Relaxed structures: amorphous SiO2/HfO2 with an oxide layer of 75% Y and 25% Ce

Each slab has the added oxide between SiO2 below and HfO2 above. Learned potentials melted, quenched and relaxed it. DFT then relaxed only its middle, for up to 12 steps.

A slab (Ce2Hf24O109Si24Y6), relaxed in r2SCAN:
165
Lattice="10.5 0 0 0 10.5 0 0 0 29" pbc="T T F"
O 8.869 8.301 5.104
O 10.175 5.834 5.225
O 0.759 0.532 5.361
O 0.396 3.266 5.407
O 6.502 7.397 5.351
O 6.655 10.052 5.354
O 6.299 2.237 5.49
O 8.28 4 5.505
O 0.887 8.255 5.665
Si 7.415 8.677 5.748
Si 10.03 7.358 5.792
Si 9.808 4.388 5.899
O 5.803 4.938 5.903
Si 6.811 3.659 6.097
Si 0.844 1.93 6.212
Si 6.358 0.833 6.335
Si 0.954 9.727 6.347
Si 6.037 6.415 6.546
O 2.39 1.992 6.775
O 2.43 9.941 7.015
O 4.859 0.7 7.051
O 7.738 0.859 7.234
O 4.779 7.23 7.188
O 10.222 1.77 7.411
O 9.678 7.114 7.355
O 7.6 8.695 7.39
O 10.159 9.803 7.369
Si 3.263 0.778 7.485
O 9.866 4.404 7.514
O 6.827 3.411 7.693
O 7.197 6.24 7.705
Si 9.21 0.554 7.88
Si 8.287 7.394 8.123
O 2.878 5.903 8.255
O 4.265 3.652 8.512
Si 3.914 7.117 8.531
O 1.636 3.697 8.706
Si 0.114 4.155 8.906
Si 5.847 3.542 8.956
Si 2.997 4.482 9.044
O 3.287 0.772 9.1
O 2.849 8.208 9.189
O 8.867 0.442 9.459
O 6.016 2.119 9.703
O 8.453 7.717 9.663
O 9.899 3.011 9.819
O 6.279 4.726 9.901
O 0.145 5.481 9.896
O 4.772 7.112 9.962
Si 3.175 0.438 10.688
O 3.099 4.671 10.662
Si 3.553 8.007 10.681
Si 8.281 0.38 10.942
O 1.683 0.542 11.191
Si 5.76 1.746 11.246
O 3.822 9.491 11.189
Si 8.498 7.981 11.263
O 6.72 0.399 11.352
Si 9.758 3.026 11.412
O 4.193 1.46 11.486
Si 10.277 5.699 11.457
O 8.861 9.534 11.616
O 9.057 4.538 11.697
O 9.887 7.243 11.732
O 8.88 1.683 11.804
Y 6.76 5.227 11.845
O 2.878 7.018 11.831
O 7.284 7.313 11.985
Si 3.32 5.408 12.085
O 6.326 2.839 12.288
O 0.478 2.923 12.416
O 0.784 5.484 12.659
O 4.829 5.499 12.655
Y 0.821 0.754 13.105
O 2.847 4.385 13.303
O 1.503 9.343 13.83
Y 7.727 2.082 14.076
O 7.113 4.464 14.116
Ce 0.763 7.547 14.09
Hf 1.046 4.026 14.296
O 9.44 0.567 14.421
Ce 4.77 3.897 14.514
O 1.746 2.081 14.57
O 9.467 3.741 14.552
O 9.023 6.467 14.606
O 5.639 1.917 14.728
Si 8.443 4.963 14.889
O 1.381 5.937 15.1
O 7.7 8.766 16.134
O 5.033 9.771 16.125
O 7.54 1.25 16.19
O 5.067 5.092 16.15
O 10.246 8.554 16.155
Hf 9.042 10.389 16.19
O 3.997 2.805 16.41
O 1.166 3.802 16.464
O 8.205 5.122 16.477
Hf 5.386 1.153 16.632
Hf 8.928 7.16 16.61
Y 1.87 1.762 16.673
Hf 6.061 8.73 17.384
O 10.245 0.789 17.598
O 3.382 0.638 17.796
Hf 4.614 4.209 17.896
O 10.244 6.074 17.971
O 3.132 5.704 18.09
O 6.55 10.399 18.178
Hf 1.355 4.671 18.27
O 7.715 7.479 18.306
O 5.527 2.346 18.467
Y 8.589 4.36 18.514
O 6.435 4.913 18.524
O 2.835 3.189 18.812
O 5.046 7.78 18.922
O 0.086 3.3 19.026
O 8.198 2.485 19.416
O 1.768 8.248 19.502
Hf 3.224 1.35 19.604
Hf 10.017 1.429 19.57
Hf 6.72 1.181 19.716
Hf 6.53 6.473 19.724
Hf 3.194 6.96 19.702
Y 10.386 7.356 19.782
O 1.386 0.69 20.109
O 8.494 0.126 20.206
O 1.437 5.703 20.16
O 8.413 5.722 20.234
O 4.878 0.415 20.29
O 4.769 5.567 20.291
O 3.147 1.563 21.854
O 6.652 1.566 21.858
O 10.143 1.567 21.854
O 3.149 6.813 21.863
O 6.654 6.815 21.862
O 10.147 6.818 21.866
O 3.152 9.536 22.048
O 3.147 4.287 22.052
O 6.652 4.29 22.057
O 10.15 4.291 22.062
O 6.655 9.538 22.052
O 10.151 9.538 22.054
Hf 1.401 0.153 22.334
Hf 4.903 0.154 22.337
Hf 8.402 0.157 22.34
Hf 1.4 5.405 22.35
Hf 4.899 5.404 22.343
Hf 8.401 5.407 22.351
Hf 3.147 2.815 23.439
Hf 6.649 2.818 23.444
Hf 10.149 2.815 23.444
Hf 3.153 8.069 23.444
Hf 6.654 8.07 23.445
Hf 10.152 8.072 23.449
O 1.397 1.522 23.805
O 4.899 1.522 23.81
O 8.399 1.525 23.815
O 1.401 6.776 23.82
O 4.904 6.774 23.815
O 8.401 6.777 23.824
O 1.401 3.964 23.877
O 4.896 3.964 23.867
O 8.399 3.966 23.876
O 1.404 9.219 23.867
O 4.903 9.216 23.866
O 8.403 9.221 23.872

A slab (Ce2Hf24O109Si24Y6), relaxed in r2SCAN:
165
Lattice="10.5 0 0 0 10.5 0 0 0 29" pbc="T T F"
O 4.819 0.511 5.19
O 5.513 8.206 5.342
O 2.461 5.691 5.354
O 10.147 10.12 5.431
O 2.208 0.648 5.518
O 3.628 3.132 5.545
O 5.112 5.533 5.531
O 7.657 6.452 5.496
O 1.726 8.403 5.457
O 7.354 10.024 5.458
O 10.402 6.494 5.724
Si 5.764 9.775 5.786
Si 3.611 1.467 5.867
Si 6.106 6.777 5.934
Si 1.202 9.896 5.937
Si 3.704 4.766 5.957
Si 1.471 6.856 5.992
Si 8.765 9.824 6.275
Si 8.962 6.721 6.466
O 8.879 8.307 6.871
O 5.441 9.821 7.393
O 8.666 0.412 7.465
O 3.866 1.414 7.467
O 6.324 6.992 7.54
O 1.096 9.805 7.541
O 8.414 3.063 7.612
O 3.632 4.993 7.577
O 1.766 6.825 7.601
O 8.94 5.704 7.746
Si 5.03 0.634 8.284
O 6.371 1.542 8.334
Si 7.987 1.631 8.262
Si 3.048 6.274 8.422
Si 8.961 4.293 8.542
O 4.09 7.516 8.621
O 1.426 1.673 8.745
Si 1.304 0.036 8.926
O 0.04 3.918 8.903
Si 5.667 7.417 8.979
Si 0.927 2.855 9.736
O 4.665 0.438 9.834
O 8.422 1.401 9.814
O 5.972 8.767 9.842
O 2.368 9.84 9.842
O 10.414 10.2 9.76
O 8.116 4.197 9.936
O 2.531 6.022 9.901
O 6.127 6.32 10.076
O 2.075 3.62 10.636
Si 9.617 0.773 10.665
Si 5.172 9.769 10.847
O 0.163 2.031 10.907
Si 1.914 5.213 11.12
O 0.335 5.474 11.304
O 8.437 6.809 11.415
O 6.54 2.475 11.474
Si 7.656 3.688 11.456
Si 6.844 6.407 11.557
Y 1.419 9.587 11.726
O 6.361 10.35 11.836
O 3.995 9.341 11.884
O 9.602 0.14 12.124
O 6.768 4.892 12.092
Si 9.869 6.504 12.152
O 0.276 7.86 12.213
O 8.853 3.291 12.402
O 2.907 5.396 12.391
Si 6.318 1.322 12.569
O 6.084 7.352 12.625
O 2.049 0.971 13.021
Ce 2.952 3.072 13.138
O 4.795 1.452 13.188
Y 10.119 1.921 13.421
O 1.181 3.469 13.631
O 7.427 1.168 13.733
O 9.719 6.144 13.701
O 2.291 8.794 13.709
Y 3.938 7.03 13.752
Hf 3.623 10.288 13.834
Ce 7.3 8.87 14.162
Y 0.462 7.661 14.53
O 4.984 9.029 14.58
O 9.178 8.985 14.693
O 2.295 6.573 15.145
O 4.982 5.463 15.197
O 3.344 2.952 15.423
O 9.691 1.381 15.46
O 6.939 7.309 15.607
O 3.365 0.364 15.791
Hf 7.693 1.539 15.773
O 6.494 3.05 15.94
O 6.622 10.464 16.127
Si 5.752 6.489 16.273
Si 2.989 1.76 16.528
Hf 4.875 3.861 16.603
O 4.477 7.491 16.624
Hf 5.026 9.448 16.989
Hf 2.464 6.586 17.128
O 1.564 1.85 17.307
O 0.72 5.745 17.428
O 6.058 5.459 17.509
O 1.323 8.372 17.473
O 8.514 2.055 17.617
O 4.053 2.194 17.693
O 3.496 4.931 17.687
Y 10.217 0.417 17.816
O 8.766 5.672 17.803
O 9.179 9.041 17.849
Y 10.023 3.909 17.954
O 6.356 8.722 18.129
Hf 9.99 7.259 18.32
O 3.678 9.868 18.374
O 3.171 7.082 19.099
Hf 7.437 5.511 19.338
Hf 2.23 8.898 19.33
Hf 2.405 2.225 19.422
Hf 7.712 9.248 19.41
Hf 7.521 2.035 19.468
O 1.234 0.241 19.619
O 8.863 0.483 19.557
O 0.836 3.342 19.599
O 8.61 3.788 19.603
Hf 4.212 5.426 19.599
O 6.063 3.857 19.724
O 8.459 7.318 19.694
O 6.316 0.372 19.83
O 5.813 6.712 19.903
O 0.684 7.494 19.867
O 3.506 3.643 20.07
O 2.109 1.957 21.478
O 7.361 1.958 21.496
O 2.104 5.456 21.478
O 7.356 5.461 21.496
O 2.11 8.97 21.479
O 7.365 8.967 21.497
O 4.835 1.96 21.689
O 10.079 1.957 21.683
O 4.831 5.461 21.682
O 10.076 5.456 21.679
O 4.836 8.962 21.688
O 10.082 8.959 21.684
Hf 0.696 0.209 21.965
Hf 5.951 0.211 21.982
Hf 0.692 3.707 21.962
Hf 5.947 3.71 21.978
Hf 0.691 7.208 21.961
Hf 5.946 7.21 21.979
Hf 3.356 1.959 23.069
Hf 8.613 1.955 23.079
Hf 3.355 5.459 23.067
Hf 8.611 5.455 23.078
Hf 3.359 8.962 23.067
Hf 8.615 8.957 23.079
O 2.065 0.214 23.44
O 2.062 3.711 23.435
O 2.062 7.211 23.43
O 4.505 0.209 23.501
O 7.319 0.21 23.458
O 9.762 0.206 23.499
O 4.501 3.712 23.496
O 7.315 3.709 23.452
O 9.758 3.706 23.497
O 4.501 7.21 23.498
O 7.316 7.21 23.453
O 9.758 7.204 23.494

A slab (Ce2Hf24O109Si24Y6), relaxed in r2SCAN:
165
Lattice="10.5 0 0 0 10.5 0 0 0 29" pbc="T T F"
O 3.032 5.545 5.112
O 1.016 7.548 5.147
O 3.666 2.724 5.189
O 10.329 9.98 5.338
O 8.821 7.913 5.413
O 6.169 8.656 5.537
O 4.324 0.111 5.574
O 1.853 0.997 5.72
O 9.912 2.078 5.834
O 6.963 6.157 5.777
Si 2.386 6.914 5.794
O 3.54 8.05 5.775
Si 10.304 8.427 5.816
Si 3.625 4.202 5.879
Si 3.38 1.358 6.041
Si 7.364 7.682 6.081
Si 4.714 9.126 6.118
Si 0.332 0.782 6.156
O 5.187 4.408 6.246
O 7.902 3.769 6.265
O 10.488 4.592 6.557
Si 6.7 4.818 6.623
Si 9.413 3.357 6.701
O 2.556 3.998 7.102
O 1.871 6.428 7.278
O 10.494 8.426 7.446
Si 1.29 4.928 7.514
O 3.558 1.579 7.648
O 7.48 7.823 7.68
O 4.841 9.188 7.72
O 0.295 0.471 7.759
O 6.757 5.049 8.234
O 9.469 2.91 8.262
Si 10.331 9.633 8.535
O 4.723 3.605 8.862
Si 4.077 2.159 9.065
O 1.128 4.863 9.087
Si 7.636 8.392 9.156
O 8.803 9.611 9.154
Si 4.911 9.81 9.194
Si 5.463 4.994 9.258
O 4.35 6.13 9.276
O 5.073 0.903 9.483
O 0.86 9.309 9.738
Si 8.955 3.019 9.771
O 6.382 9.279 9.756
O 3.582 9.298 9.919
O 7.574 2.264 10.033
O 2.932 2.27 10.234
O 7.998 7.318 10.272
O 9.127 4.516 10.369
Y 2.438 5.93 10.433
O 9.989 2.012 10.645
Si 2.167 9.284 10.726
O 6.047 4.82 10.757
Y 7.924 0.432 11.058
O 2.091 0.143 11.579
O 2.199 7.929 11.575
Si 2.574 1.677 11.714
Si 9.816 5.01 11.758
O 0.843 5.359 11.823
Si 7.854 7.345 11.932
Si 5.527 5.441 12.153
Si 10.226 2.206 12.256
O 3.928 5.757 12.305
O 6.347 6.861 12.332
O 8.866 6.15 12.448
O 8.203 8.827 12.423
O 1.315 2.39 12.484
O 6.623 0.448 12.703
O 3.821 1.878 12.705
O 9.505 3.628 12.722
O 9.374 1.005 12.884
O 5.851 4.308 13.263
Hf 4.949 0.484 13.707
Y 3.148 7.488 13.705
O 3.736 9.545 13.782
Y 7.764 3.857 14.316
Y 8.141 10.282 14.309
Ce 3.883 3.908 14.766
O 7.565 6.085 14.917
O 1.173 7.547 14.923
O 5.121 7.267 15.091
O 7.427 1.942 15.172
O 2.934 5.703 15.15
O 1.028 10.319 15.193
O 4.562 1.683 15.259
O 9.357 8.713 15.279
O 6.149 10.038 15.402
O 9.562 4.331 15.525
Si 0.45 8.896 15.555
O 5.693 4.676 15.837
Si 6.184 6.232 15.781
Ce 9.536 6.304 15.882
Y 2.666 0.588 16.336
O 3.242 8.634 16.414
O 2.864 3.062 16.483
Hf 6.17 1.504 16.689
Hf 5.206 8.7 16.707
Hf 2.302 6.809 16.901
O 6.524 7.142 17.116
O 0.607 8.327 17.122
O 0.75 5.561 17.246
O 4.682 0.168 17.468
O 7.636 0.594 17.697
O 3.881 5.726 17.706
O 8.588 5.407 17.769
O 5.391 2.818 17.95
O 1.258 0.196 18.013
Hf 10.158 4.161 18.328
Hf 3.547 3.608 18.368
O 1.429 3.287 18.737
O 4.838 8.516 18.834
O 2.297 7.435 18.943
O 9.561 2.32 19.059
Hf 0.827 8.786 19.082
O 3.287 1.752 19.248
O 9.518 7.861 19.289
Hf 4.485 0.013 19.472
Hf 8.312 0.808 19.488
Hf 1.243 1.434 19.537
Hf 8.22 6.394 19.475
Hf 4.36 6.568 19.502
O 6.261 5.832 19.826
O 6.419 0.044 20.047
O 3.273 4.88 19.998
O 9.676 5.048 20.011
O 10.029 10.373 19.985
O 2.569 10.017 20.074
O 1.083 1.111 21.659
O 4.59 1.113 21.654
O 8.093 1.107 21.663
O 1.079 6.358 21.659
O 4.588 6.358 21.655
O 8.084 6.357 21.659
O 1.083 3.834 21.848
O 4.586 3.837 21.848
O 8.084 3.829 21.848
O 4.591 9.088 21.839
O 1.087 9.086 21.851
O 8.093 9.083 21.851
Hf 2.834 4.954 22.141
Hf 6.337 4.954 22.142
Hf 9.832 4.953 22.141
Hf 2.84 10.205 22.137
Hf 6.344 10.206 22.137
Hf 9.84 10.206 22.148
Hf 1.085 2.369 23.24
Hf 4.587 2.371 23.238
Hf 8.085 2.369 23.244
Hf 1.084 7.62 23.24
Hf 4.587 7.623 23.232
Hf 8.086 7.618 23.241
O 2.841 1.081 23.605
O 6.338 1.082 23.607
O 9.84 1.08 23.62
O 2.835 6.333 23.605
O 6.337 6.332 23.611
O 9.834 6.329 23.611
O 2.834 3.522 23.668
O 6.335 3.523 23.672
O 9.834 3.521 23.668
O 2.84 8.772 23.662
O 6.335 8.773 23.663
O 9.837 8.771 23.676

A slab (Ce2Hf24O109Si24Y6), relaxed in r2SCAN:
165
Lattice="10.5 0 0 0 10.5 0 0 0 29" pbc="T T F"
O 9.397 2.346 5.198
O 0.727 4.237 5.231
O 8.346 4.826 5.205
Si 9.644 3.925 5.599
O 1.41 1.772 5.667
O 10.32 10.194 5.688
O 6.551 6.678 5.811
O 3.377 3.662 5.875
Si 10.37 1.303 5.984
Si 1.814 3.294 6.078
O 2.364 9.515 6.192
Si 7.235 5.285 6.321
O 4.699 8.564 6.417
O 6.019 4.172 6.466
Si 0.819 9.331 6.643
O 4.219 6.012 6.736
Si 5.361 7.169 6.803
Si 4.443 4.417 6.859
O 0.429 7.787 6.972
O 9.6 4.135 7.186
Si 3.451 9.07 7.321
O 9.992 1.498 7.565
O 1.483 3.366 7.676
O 7.773 5.666 7.831
O 0.869 9.965 8.143
O 2.749 7.837 8.158
Si 0.24 4.218 8.305
Si 1.226 7.245 8.32
O 5.928 7.349 8.331
O 4.053 10.207 8.323
O 4.112 3.984 8.383
O 0.948 5.666 8.416
Si 10.428 0.563 8.818
Si 7.094 6.453 9.047
O 8.917 0.436 9.534
O 0.335 7.801 9.536
O 6.19 0.585 9.575
O 10.274 3.581 9.689
Si 4.713 10.465 9.806
O 8.241 7.237 9.926
O 0.909 1.1 10.023
Si 3.738 4.306 9.958
O 6.455 5.322 9.959
O 7.409 2.784 10.091
Si 7.579 1.148 10.251
O 3.827 5.889 10.406
O 3.557 0.902 10.466
O 2.19 4.002 10.499
Si 9.752 7.111 10.515
O 4.897 3.53 10.827
Si 6.496 3.939 10.787
O 4.941 9.21 10.836
Si 0.578 4.238 10.95
O 10.232 5.654 10.954
Si 2.071 0.613 11.066
O 1.838 9.506 11.263
O 1.811 6.966 11.715
O 7.665 0.849 11.828
O 9.977 8.171 11.771
Si 3.29 6.331 11.871
Si 1.12 8.366 12.124
O 7.174 4.335 12.192
O 0.404 3.597 12.386
Si 4.994 8.902 12.448
O 2.05 1.237 12.546
O 4.155 7.489 12.618
Y 8.39 9.528 12.847
O 10.062 0.297 13.01
O 3.197 5.13 12.958
O 6.441 8.637 13.079
O 4.283 10.116 13.24
Y 9.239 2.308 13.49
O 8.632 6.328 13.504
Y 2.304 3.094 13.626
Si 7.517 5.16 13.598
O 1.158 8.558 13.722
O 4.382 2.213 14.142
O 6.153 5.828 14.211
Hf 0.989 0.15 14.377
Si 4.231 0.633 14.528
O 7.915 3.856 14.495
O 0.636 2.133 14.687
O 8.097 1.227 14.996
Ce 3.862 6.163 14.99
O 8.73 8.846 14.993
Y 10.291 7.127 15.127
O 2.785 0.396 15.236
Ce 6.951 7.625 15.414
O 4.853 7.874 15.411
O 5.383 0.388 15.625
Y 6.388 2.592 15.577
O 1.638 5.734 15.561
O 4.635 4.536 16.097
O 8.62 6.173 16.092
O 0.497 9.834 16.157
Y 8.688 0.037 16.752
O 6.79 9.179 17.208
O 6.926 4.026 17.439
O 0.153 7.096 17.395
O 3.506 1.418 17.522
O 6.828 1.387 17.477
O 3.478 6.632 17.469
O 3.437 9.389 17.538
Hf 1.779 0.202 17.552
O 10.432 1.313 17.575
Hf 1.584 5.583 17.608
O 6.683 6.559 17.701
Hf 5.18 10.495 17.702
O 0.003 4.324 17.906
Hf 8.527 5.287 17.88
Hf 5.055 5.209 17.998
O 2.918 4.231 18.305
O 8.79 9.099 18.769
Hf 3.443 7.983 19.03
Hf 6.995 8.072 19.01
O 1.459 9.306 19.015
Hf 3.518 2.561 19.141
Hf 6.956 2.604 19.086
Hf 10.216 2.559 19.079
Hf 10.416 8.039 19.136
O 5.226 3.752 19.336
O 8.562 3.822 19.347
O 5.243 9.073 19.251
O 5.183 1.23 19.516
O 1.659 1.605 19.472
O 1.665 6.642 19.498
O 8.669 6.604 19.481
O 8.626 1.346 19.578
O 4.981 6.562 19.591
O 3.393 2.502 21.197
O 6.893 2.504 21.198
O 10.386 2.506 21.199
O 3.392 7.754 21.209
O 6.893 7.756 21.211
O 10.385 7.757 21.212
O 3.395 5.228 21.401
O 6.896 5.229 21.403
O 10.395 5.23 21.405
O 3.394 10.475 21.395
O 6.895 10.476 21.398
O 10.393 10.477 21.398
Hf 1.644 1.091 21.68
Hf 5.146 1.09 21.68
Hf 8.643 1.094 21.683
Hf 1.644 6.343 21.695
Hf 5.146 6.342 21.694
Hf 8.644 6.346 21.698
Hf 3.395 3.753 22.783
Hf 6.895 3.753 22.786
Hf 10.394 3.754 22.787
Hf 3.394 9.009 22.79
Hf 6.894 9.008 22.792
Hf 10.393 9.01 22.793
O 1.643 2.46 23.151
O 5.144 2.459 23.152
O 8.643 2.461 23.158
O 1.648 4.901 23.217
O 5.144 4.9 23.216
O 8.646 4.902 23.218
O 1.641 7.714 23.165
O 5.143 7.713 23.166
O 8.641 7.714 23.173
O 1.645 10.156 23.211
O 5.143 10.156 23.212
O 8.644 10.157 23.214

A slab (Ce2Hf24O109Si24Y6), relaxed in r2SCAN:
165
Lattice="10.5 0 0 0 10.5 0 0 0 29" pbc="T T F"
O 9.19 0.723 5.11
O 6.332 1.3 5.089
O 3.861 0.31 5.252
O 1.359 10.039 5.336
O 3.289 8.157 5.516
O 3.444 5.372 5.668
Si 7.74 1.018 5.863
Si 4.929 1.329 5.943
Si 2.856 9.693 5.898
Si 10.483 0.13 5.981
O 4.402 2.863 6.023
Si 3.821 6.833 6.295
O 5.456 6.79 6.312
Si 3.469 4.04 6.618
O 7.414 4.981 6.582
O 7.447 10.14 6.645
O 1.947 3.514 6.668
O 8.003 7.577 6.678
O 7.867 2.301 6.85
O 9.841 3.925 6.816
O 0.426 1.409 6.851
O 9.927 9.384 6.854
Si 6.879 6.454 7.007
Si 0.567 2.962 7.242
Si 8.284 3.799 7.278
Si 8.409 9.022 7.283
O 5.157 0.792 7.476
O 3.045 9.826 7.529
O 3.082 6.84 7.773
O 3.98 4.497 8.123
O 5.314 8.679 8.296
Si 4.472 10.071 8.302
O 6.716 6.516 8.626
O 0.556 2.949 8.86
O 8.104 3.951 8.87
Si 3.368 5.758 8.938
O 8.279 9.181 8.875
Si 5.66 7.465 9.388
O 2.081 5.104 9.672
O 4.114 0.075 9.776
O 3.094 2.627 9.785
Si 1.699 3.497 9.92
O 4.408 6.561 9.901
Si 7.794 9.058 10.438
Si 8.167 4.111 10.463
Si 3.764 1.41 10.623
O 6.466 8.081 10.642
O 9.276 5.232 10.848
O 7.175 10.473 10.989
O 8.58 2.664 11.118
O 6.742 4.514 11.143
O 5.167 1.687 11.418
O 1.117 3.555 11.417
O 8.969 8.504 11.379
O 2.574 1.079 11.632
Si 6.14 0.555 12.107
O 1.092 7.131 12.11
Hf 0.203 5.202 12.167
O 0.243 10.457 12.421
Si 6.212 4.552 12.691
O 4.654 4.323 12.816
O 5.123 9.953 12.797
Si 1.674 0.566 12.85
Ce 9.118 1.912 12.966
O 3.712 7.348 12.976
O 7.057 1.091 13.315
Si 2.231 6.977 13.312
Ce 9.935 8.445 13.265
O 9.793 3.921 13.429
O 6.856 5.899 13.44
O 2.631 10.001 13.604
O 7.1 3.537 13.666
O 1.956 5.346 13.671
O 1.34 1.819 13.832
O 9.664 6.323 13.804
Y 5.642 7.702 13.753
O 7.636 8.899 13.821
Si 4.129 10.367 14.106
Y 3.216 3.408 14.162
O 4.382 1.421 14.463
O 1.446 7.588 14.629
O 9.302 0.3 14.671
Hf 8.406 4.89 14.681
Si 8.084 9.767 15.129
O 4.654 9.311 15.207
Y 6.382 2.194 15.444
O 8.654 2.859 15.534
Hf 1.039 5.734 15.636
O 1.649 3.764 15.73
O 4.801 4.042 15.698
O 5.296 6.823 15.8
Y 0.54 1.333 15.884
O 8.974 8.667 15.906
O 6.92 10.416 16.05
O 1.881 10.25 16.171
O 9.752 5.099 16.274
Si 5.469 5.332 16.447
O 7.118 4.997 16.471
O 2.251 5.984 17.134
Hf 5.329 8.926 17.105
O 3.37 1.979 17.495
Hf 8.78 3.569 17.55
O 7.07 2.449 17.577
O 0.116 2.611 17.692
O 0.098 7.621 17.671
O 6.983 7.969 17.673
O 3.526 8.306 17.748
Hf 1.602 9.089 17.677
O 10.285 10.374 17.738
Y 2.272 3.745 17.85
O 4.945 5.433 18.028
Hf 8.841 8.804 17.954
O 5.282 10.481 18.433
O 8.977 5.09 18.861
Y 6.939 6.297 19.114
Hf 3.392 6.653 19.068
O 8.104 10.226 19.097
Hf 3.628 1.075 19.153
Hf 0.152 1.232 19.246
Hf 6.903 1.257 19.185
O 1.903 10.417 19.159
Hf 0.112 6.306 19.272
O 1.796 5.199 19.46
O 8.79 2.332 19.561
O 8.859 7.603 19.649
O 5.191 2.303 19.749
O 1.794 2.383 19.694
O 5.146 7.485 19.715
O 1.729 7.75 19.654
O 3.492 1.224 21.324
O 6.994 1.223 21.324
O 10.495 1.223 21.323
O 3.493 6.473 21.328
O 6.991 6.475 21.328
O 10.496 6.474 21.327
O 3.493 3.746 21.52
O 6.994 3.746 21.518
O 10.493 3.745 21.515
O 3.496 8.998 21.517
O 6.992 8.995 21.521
O 10.493 8.995 21.518
Hf 1.743 2.627 21.808
Hf 5.243 2.628 21.808
Hf 8.743 2.627 21.808
Hf 1.744 7.878 21.811
Hf 5.242 7.876 21.814
Hf 8.743 7.877 21.812
Hf 3.493 5.211 22.909
Hf 6.993 5.211 22.907
Hf 10.494 5.211 22.906
Hf 3.495 10.462 22.906
Hf 6.994 10.461 22.907
Hf 10.494 10.462 22.904
O 5.244 1.246 23.276
O 8.743 1.247 23.277
O 1.742 1.251 23.281
O 1.741 4.06 23.335
O 5.244 4.056 23.337
O 8.744 4.058 23.335
O 1.743 6.502 23.284
O 5.24 6.497 23.283
O 8.744 6.498 23.281
O 1.745 9.312 23.334
O 5.243 9.306 23.342
O 8.744 9.308 23.339

A slab (Ce2Hf24O109Si24Y6), relaxed in r2SCAN:
165
Lattice="10.5 0 0 0 10.5 0 0 0 29" pbc="T T F"
O 3.067 4.83 5.154
O 4.667 7.1 5.222
O 5.625 4.54 5.274
O 2.52 8.545 5.349
O 5.421 1.825 5.535
O 1.335 2.779 5.564
O 0.708 10.421 5.606
Si 4.436 5.567 5.668
O 0.04 7.7 5.684
O 4.965 9.688 5.667
O 9.241 5.176 5.794
O 7.597 3.036 6.033
Si 4.02 8.399 5.958
O 3.071 0.876 6.055
Si 5.995 3.208 6.139
Si 1.106 8.886 6.066
Si 1.522 1.25 6.169
Si 2.011 4.146 6.196
Si 4.64 0.647 6.3
Si 10.241 6.297 6.462
O 1.077 5.396 6.65
Si 8.636 4.002 6.764
O 4.352 5.691 7.289
O 9.753 3.099 7.505
O 2.792 3.655 7.549
O 3.855 8.33 7.588
O 1.115 1.322 7.714
O 5.402 3.393 7.663
O 1.316 8.785 7.693
O 5.012 0.699 7.885
O 7.817 4.798 7.92
O 9.558 6.74 7.881
Si 4.153 4.334 8.148
Si 10.461 2.067 8.523
Si 2.661 8.774 8.61
Si 8.626 5.834 8.85
Si 4.226 0.794 9.28
O 7.445 6.864 9.334
O 3.084 10.162 9.293
O 3.339 2.138 9.521
O 0.806 3.137 9.463
O 9.845 1.002 9.605
O 4.162 4.709 9.704
O 2.459 7.815 9.915
O 9.22 5.063 10.146
Si 2.037 2.625 10.346
O 5.339 0.784 10.441
Si 7.126 7.233 10.875
O 0.702 9.493 10.897
Si 0.07 0.478 11.016
O 1.419 1.413 11.236
Si 1.618 8.196 11.248
Si 4.064 4.363 11.303
O 8.542 7.88 11.39
O 5.863 8.024 11.371
O 2.556 3.647 11.491
O 0.566 7.018 11.542
O 5.125 3.17 11.643
Si 8.475 4.839 11.573
O 7.065 5.716 11.626
Si 5.125 1.554 11.861
O 8.231 3.433 12.188
O 4.127 5.61 12.251
Si 9.692 7.255 12.327
O 9.787 0.709 12.366
O 3.772 1.017 12.562
O 2.496 8.271 12.641
O 9.278 5.718 12.747
O 6.25 1.117 12.947
Y 5.031 7.272 13.204
Y 8.278 1.738 13.52
Y 1.927 1.932 13.516
O 9.79 8.189 13.629
O 0.348 3.381 13.98
O 7.23 7.562 14.223
Si 2.494 8.822 14.225
O 1.724 10.245 14.252
Y 7.549 5.251 14.357
O 4.113 8.969 14.417
O 8.241 10.133 14.53
Y 4.82 0.579 14.57
O 3.71 2.58 14.619
Si 8.451 8.545 14.574
O 7.145 3.252 14.948
O 5.401 5.654 14.861
O 1.93 7.881 15.437
Y 10.383 10.44 15.591
O 9.245 1.814 15.673
O 9.073 5.479 15.842
O 1.445 1.755 15.943
Ce 0.278 3.938 15.896
Ce 4.458 4.052 15.852
O 2.2 5.062 16.012
O 9.21 8.346 16.034
O 5.64 1.505 16.264
Hf 7.614 2.334 16.725
Hf 2.275 6.821 17.156
Hf 8.822 6.93 17.43
O 3.909 8.084 17.511
O 6.057 3.55 17.552
O 0.417 10.438 17.646
O 3.971 5.601 17.724
O 7.039 8.354 17.652
O 3.626 0.273 17.792
O 7.18 5.834 17.827
O 0.299 6.038 17.784
Hf 1.856 1.422 17.856
O 7.173 0.807 18.065
O 3.458 2.834 18.052
O 8.622 3.393 18.152
Hf 5.542 7.064 18.172
Hf 5.189 1.589 18.296
O 0.781 3.061 18.291
O 1.821 8.192 18.898
O 9.2 8.173 19.001
Hf 7.161 4.291 19.231
Hf 3.592 9.315 19.221
Hf 7.277 9.65 19.238
Hf 0.185 4.628 19.29
Hf 3.903 4.32 19.363
Hf 0.181 9.428 19.369
O 5.382 8.291 19.661
O 5.404 0.211 19.779
O 1.947 0.267 19.777
O 5.466 2.997 19.805
O 2.05 5.242 19.776
O 8.9 5.418 19.82
O 5.486 5.601 19.773
O 9.007 0.108 19.857
O 0.217 4.298 21.444
O 3.714 4.296 21.446
O 7.214 4.297 21.444
O 0.216 9.548 21.442
O 3.714 9.546 21.444
O 7.216 9.547 21.441
O 0.217 1.575 21.637
O 3.716 1.574 21.638
O 7.215 1.574 21.637
O 0.217 6.825 21.638
O 3.716 6.823 21.641
O 7.217 6.824 21.637
Hf 1.966 0.461 21.927
Hf 5.465 0.461 21.926
Hf 8.966 0.462 21.926
Hf 1.965 5.71 21.93
Hf 5.466 5.71 21.929
Hf 8.967 5.711 21.928
Hf 0.217 3.046 23.027
Hf 3.716 3.046 23.028
Hf 7.216 3.046 23.027
Hf 0.216 8.298 23.027
Hf 3.717 8.296 23.028
Hf 7.217 8.297 23.025
O 1.963 4.341 23.404
O 5.466 4.342 23.403
O 8.966 4.34 23.4
O 1.964 9.592 23.401
O 5.467 9.592 23.4
O 8.964 9.591 23.398
O 1.967 1.899 23.452
O 5.466 1.901 23.452
O 8.966 1.899 23.451
O 8.966 7.15 23.452
O 1.966 7.15 23.453
O 5.468 7.152 23.451
